Relaxed surfaces of RbCuSc2Zr2F16 (P-1)

Miller indices refer to the conventional cell with roughly a = 6.2 Å, b = 6.3 Å, c = 8.1 Å, alpha = 97.5°, beta = 88.0°, gamma = 117.5°. A slab's termination, or an adsorbate's site, needn't be the most stable one. Unless it was free, the lattice is the bulk crystal's, which may come from another functional.

A (001) slab (4 Cu, 64 F, 4 Rb, 8 Sc and 8 Zr atoms), relaxed in r2SCAN with the first 38 atoms held:
88
Lattice="6.2882 0 0 0.3935 11.0778 0 0 0 32.0141" pbc="T T F"
F 2.704 4.309 12.342
F 6.045 9.848 12.342
F 1.615 1.305 13.824
Zr 3.045 2.841 13.758
F 5.13 2.941 13.826
F 4.956 6.844 13.824
Zr 6.386 8.38 13.758
F 2.183 8.48 13.826
F 3.927 0.833 14.089
Sc 5.854 4.914 14.123
F 0.98 6.372 14.089
Sc 2.907 10.453 14.123
F 1.249 3.765 14.42
F 4.59 9.304 14.42
F 3.797 4.702 14.518
F 0.85 10.241 14.518
F 3.122 2.608 15.856
F 6.463 8.146 15.856
Rb 5.944 1.174 16.007
Rb 2.997 6.713 16.007
F 5.82 5.279 16.158
F 2.872 10.818 16.158
F 5.144 3.185 17.496
F 2.197 8.724 17.496
F 1.405 4.122 17.594
F 4.745 9.661 17.594
F 1.673 1.515 17.926
Sc 3.087 2.972 17.891
F 5.014 7.054 17.926
Sc 6.428 8.511 17.891
F 3.986 1.042 18.19
F 3.811 4.946 18.188
F 1.038 6.581 18.19
F 0.864 10.484 18.188
Zr 5.896 5.046 18.257
Zr 2.949 10.585 18.257
F 6.237 3.578 19.672
F 3.29 9.117 19.672
Rb 6.565 10.593 7.778
F 0.742 7.673 7.986
F 4.131 1.542 8.134
F 3.167 9.643 8.229
F 6.099 3.819 8.26
F 1.921 3.205 9.521
F 5.122 8.73 9.601
F 1.94 0.421 9.811
Sc 3.367 1.886 9.82
F 5.31 5.88 9.816
Sc 0.333 7.391 9.788
Zr 6.42 4.067 10.12
F 1.475 5.696 10.066
F 1.387 9.136 10.114
F 4.461 3.506 10.244
Zr 3.364 9.632 10.163
F 4.386 0.086 10.271
F 3.356 7.822 11.144
F 0.218 2.272 11.165
Cu 6.109 0.573 11.925
F 3.257 1.938 11.901
Cu 3.1 6.089 11.864
F 0.32 7.506 11.88
F 6.057 4.768 12.11
F 2.978 10.318 12.107
F 2.884 3.119 19.904
F 6.357 8.646 19.907
F 2.333 0.381 20.134
F 5.684 5.949 20.114
Cu 2.832 7.314 20.089
Cu 5.841 1.798 20.15
F 2.436 5.614 20.849
F 5.585 0.064 20.87
F 4.555 7.8 21.744
F 4.48 4.381 21.77
F 1.178 2.19 21.949
Zr 2.521 3.82 21.894
Zr 5.971 9.333 21.851
F 1.66 9.828 21.9
Sc 2.32 0.496 22.226
F 3.631 2.007 22.198
Sc 5.575 6.001 22.194
F 0.713 7.465 22.203
F 4.213 10.234 22.413
F 0.732 4.682 22.493
F 2.843 4.068 23.754
F 6.168 9.322 23.785
F 4.81 6.345 23.88
F 1.911 0.214 24.028
Rb 2.77 8.371 24.236

A (001) slab (2 Cu, 32 F, 2 Rb, 4 Sc and 4 Zr atoms), relaxed in r2SCAN with the first 21 atoms held:
44
Lattice="6.2743 0 0 2.9539 5.5512 0 0 0 32.3158" pbc="T T F"
F 6.962 2.153 12.243
F 2.543 4.659 12.493
Zr 3.999 4.271 13.908
F 1.936 0.607 13.977
F 4.683 2.287 13.975
F 6.186 4.106 14.239
Sc 6.808 2.173 14.274
F 2.339 3.119 14.571
F 6.03 0.258 14.669
F 4.241 4.229 16.007
Rb 3.879 0.496 16.158
F 6.47 2.314 16.309
F 1.728 0.734 17.647
F 2.098 3.424 17.745
Sc 3.903 4.37 18.042
F 4.525 2.436 18.076
F 5.821 0.385 18.339
F 6.029 4.256 18.341
Zr 6.712 2.272 18.407
F 1.894 1.883 19.823
F 3.749 4.39 20.073
Rb 4.911 0.207 8.111
F 5.298 4.686 8.207
F 1.389 2.092 8.272
F 5.527 2.266 9.888
F 3.137 3.188 9.914
Sc 4.912 4.219 10.032
F 0.6 0.197 10.053
Zr 1.359 2.142 10.243
F 7.033 4.151 10.248
F 2.846 0.777 10.893
F 4.922 4.08 12.039
Cu 4.209 0.092 12.253
F 5.806 2.452 20.208
Cu 3.019 0.855 21.229
F 4.994 0.457 21.756
F 7.708 3.52 22.026
F 3.799 2.593 22.139
F 1.048 0.956 22.162
F 5.328 4.504 22.153
Zr 3.171 4.582 22.177
Sc 5.93 2.498 22.321
F 3.132 4.607 24.042
F 5.793 2.282 24.116

A (100) slab (4 Cu, 64 F, 4 Rb, 8 Sc and 8 Zr atoms), relaxed in r2SCAN:
88
Lattice="8.1494 0 0 1.8444 12.4123 0 0 0 26.9972" pbc="T T F"
Rb 0.205 0.109 7.813
F 1.979 2.444 7.919
F 6.841 2.572 7.861
F 2.901 9.841 8.032
F 7.438 9.772 7.959
F 5.578 4.72 8.633
Cu 5.277 6.552 8.83
F 5.099 8.466 9.245
Zr 6.348 3.108 9.648
F 4.309 2.748 9.724
F 3.038 6.854 9.688
Sc 3.058 8.964 9.687
F 2.19 0.555 9.836
F 6.302 0.974 9.784
Sc 2.268 2.645 9.758
F 7.204 7.28 9.824
F 9.195 8.905 9.844
Zr 7.121 9.412 9.806
F 8.371 2.778 9.99
F 5.723 10.756 10.028
F 2.268 4.579 10.453
F 3.147 10.705 10.698
F 6.998 4.79 10.787
F 8.161 10.955 10.78
F 5.035 6.693 11.507
F 0.143 0.458 11.588
F 9.101 6.628 11.635
F 4.191 0.474 11.698
F 2.236 2.053 11.725
F 6.191 2.445 11.682
Zr 2.987 6.098 11.709
F 3.032 8.237 11.661
Sc 6.235 0.337 11.782
Sc 7.058 6.558 11.83
F 6.964 8.646 11.808
Zr 4.012 12.254 11.826
F 4.161 4.468 12.161
F 5.067 10.677 12.596
F 1.954 4.951 13.212
Cu 4.302 2.929 13.273
F 6.413 5.253 13.324
F 2.789 11.185 13.291
F 7.492 11.385 13.265
Rb 8.408 2.955 13.457
Rb 9.343 9.145 13.54
F 2.11 0.715 13.732
F 6.813 0.915 13.706
F 3.189 6.847 13.673
Cu 5.3 9.171 13.724
F 7.648 7.149 13.785
F 4.535 1.423 14.401
F 5.441 7.632 14.836
F 2.638 3.453 15.189
Sc 2.544 5.542 15.167
Sc 3.367 11.763 15.216
Zr 7.435 12.258 15.171
F 6.57 3.863 15.336
Zr 6.615 6.001 15.288
F 3.411 9.655 15.315
F 7.366 10.047 15.273
F 5.411 11.626 15.299
F 8.651 5.472 15.362
F 9.459 11.642 15.409
F 4.567 5.407 15.49
F 1.442 1.145 16.217
F 2.604 7.31 16.21
F 6.455 1.395 16.299
F 7.334 7.521 16.545
F 3.879 1.344 16.97
F 9.38 9.322 17.008
Zr 2.481 2.688 17.192
F 8.557 3.195 17.153
F 2.398 4.82 17.173
Sc 7.334 9.455 17.24
F 3.3 11.126 17.213
F 7.412 11.545 17.161
Sc 6.544 3.136 17.31
F 6.564 5.246 17.309
Zr 3.254 8.992 17.349
F 5.293 9.352 17.274
F 4.503 3.634 17.752
Cu 4.326 5.548 18.167
F 4.024 7.38 18.364
F 2.164 2.328 19.039
F 6.701 2.259 18.965
F 2.761 9.528 19.136
F 7.623 9.655 19.078
Rb 9.397 11.99 19.184

A (1-12) slab (4 Cu, 64 F, 4 Rb, 8 Sc and 8 Zr atoms), relaxed in r2SCAN with the first 36 atoms held:
88
Lattice="6.4685 0 0 -0.8546 12.7398 0 0 0 29.7939" pbc="T T F"
F 0.297 4.532 12.498
F 0.473 10.34 12.523
F 2.899 10.552 12.689
Zr 2.35 4.24 12.822
Sc 4.878 10.219 13.006
F 0.554 7.246 13.134
Rb 2.42 0.227 13.194
Cu 5.227 6.597 13.194
F 3.431 5.948 13.254
Sc 5.577 2.975 13.383
Zr 1.635 8.954 13.566
F 1.087 2.642 13.699
F 3.513 2.853 13.865
F 3.689 8.661 13.891
F 5.461 1.211 14.44
F -0.347 9.189 14.356
F 4.583 11.337 14.72
F 1.753 4.858 14.761
F 5.48 4.165 15.033
F 1.796 10.425 15.074
F 1.772 7.812 15.354
F 0.257 12.573 15.438
F 3.544 0.361 15.903
F 3.721 6.169 15.929
F -0.322 6.381 16.094
Zr 5.598 0.069 16.227
Sc 1.657 6.048 16.411
F 3.802 3.075 16.539
Cu 2.006 2.426 16.6
Rb 4.813 8.796 16.6
F 0.211 1.777 16.66
Sc 1.501 11.544 16.788
Zr 4.883 4.783 16.972
F 3.48 11.211 17.105
F 0.468 4.49 17.296
F -0.563 11.422 17.271
F 4.973 8.033 7.592
F 2.37 0.51 7.982
Cu 0.948 11.52 8.073
F 0.263 9.845 8.309
F 5.185 0.428 8.41
F 1.796 6.118 8.509
F 3.626 3.037 8.958
F 3.086 8.988 9.224
Zr 5.166 8.896 9.276
F 0.461 2.018 9.363
Rb 5.83 4.693 9.41
Sc 2.475 1.701 9.574
F 4.906 11 9.639
F 4.332 6.979 9.935
F 0.321 7.813 9.929
Sc 2.305 7.178 9.964
Zr 5.859 0.333 10.198
F 1.38 0.017 10.501
F 3.85 0.609 10.627
F 2.167 5.454 11.093
F 2.163 2.725 11.356
F 4.952 9.045 11.381
F 5.842 1.819 11.683
F 2.263 8.257 11.726
F 4.336 4.005 11.99
F 4.945 11.997 12.01
F 2.897 5.018 17.804
F 1.434 9.766 17.784
F 4.97 0.766 18.068
F 1.392 7.204 18.11
F 5.071 6.298 18.438
F 1.427 12.717 18.413
F 5.066 3.568 18.701
F 3.383 8.414 19.167
F 5.853 9.005 19.293
Zr 1.375 8.689 19.595
Sc 4.929 1.845 19.83
F 0.444 1.209 19.865
F 2.901 2.044 19.858
Sc 4.758 7.322 20.22
F 1.473 10.763 20.155
Rb 1.403 4.33 20.384
F 0.303 7.004 20.431
Zr 2.068 0.127 20.518
F 4.148 0.034 20.57
F 3.608 5.986 20.836
F 5.437 2.905 21.285
F 2.048 8.594 21.384
F -0.353 11.917 21.485
Cu 5.431 10.243 21.721
F 4.863 8.513 21.811
F 2.26 0.99 22.202

A (2-10) slab (4 Cu, 64 F, 4 Rb, 8 Sc and 8 Zr atoms), relaxed in r2SCAN:
88
Lattice="8.1494 0 0 1.5791 10.9718 0 0 0 28.1596" pbc="T T F"
F 6.869 2.636 7.727
F 1.965 2.923 8.022
F 8.227 8.021 8.187
F 3.78 10.465 8.173
F 7.809 10.96 8.309
F 4.648 7.429 8.582
Rb 8.891 5.292 8.975
Sc 2.15 1.415 9.126
F 4.212 1.499 9.083
Cu 5.028 5.631 9.112
Zr 6.234 1.85 9.349
F 8.299 1.29 9.407
F 5.39 3.832 9.473
Sc 7.847 9.279 9.532
Zr 3.792 8.99 9.644
F 1.823 9.474 9.551
F 5.785 9.512 9.668
F 2.811 7.141 10.164
F 6.928 7.396 10.342
F 3.851 10.886 10.59
F 6.179 0.197 10.699
F 2.16 2.591 10.8
F 7.016 2.692 11.092
F 3.203 4.843 11.228
F 7.268 5.226 11.436
F 8.422 8.801 11.504
F 3.71 8.707 11.665
F 4.322 1.762 11.942
F 1.129 6.596 12.242
Sc 3.167 6.715 12.238
F 5.202 6.629 12.262
Cu 6.041 10.833 12.331
Zr 7.257 7.227 12.364
Rb 1.792 10.783 12.484
Zr 3.054 3.25 12.597
F 6.18 8.955 12.687
F 0.979 3.651 12.867
Sc 7.069 3.778 12.862
F 5.049 3.891 12.983
F 2.248 1.372 13.229
F 6.598 1.803 13.481
F 2.997 5.201 13.574
F 7.158 5.677 13.78
F 3.083 7.765 14.008
F 8.098 8.034 14.152
F 4.024 10.121 14.379
F 8.184 10.598 14.586
F 3.004 3.023 14.679
F 7.354 3.454 14.931
F 4.553 0.936 15.177
Sc 2.533 1.049 15.298
F 0.473 1.176 15.293
F 5.001 6.843 15.472
Zr 6.548 1.577 15.562
Rb 1.24 5.016 15.676
Cu 5.14 4.966 15.829
Zr 3.924 8.571 15.795
Sc 8.014 9.084 15.921
F 1.903 9.202 15.917
F 5.979 9.17 15.897
F 5.28 3.065 16.218
F 7.472 7.092 16.495
F 2.759 6.997 16.655
F 3.913 10.572 16.724
F 7.978 10.956 16.932
F 2.586 2.134 17.068
F 7.442 2.235 17.359
F 3.423 4.629 17.46
F 7.33 4.912 17.569
F 4.253 8.403 17.818
F 8.371 8.658 17.996
F 5.397 6.287 18.492
Zr 7.39 6.809 18.515
F 1.209 6.324 18.608
Sc 3.334 6.519 18.627
F 4.213 0.995 18.687
Zr 3.369 2.977 18.81
F 1.303 3.537 18.752
Sc 7.452 3.412 19.034
Cu 6.153 10.168 19.048
F 5.391 3.328 19.076
Rb 2.291 10.506 19.184
F 6.533 8.369 19.578
F 3.373 4.838 19.85
F 7.401 5.334 19.986
F 2.954 7.777 19.973
F 7.637 1.903 20.138
F 2.733 2.191 20.433
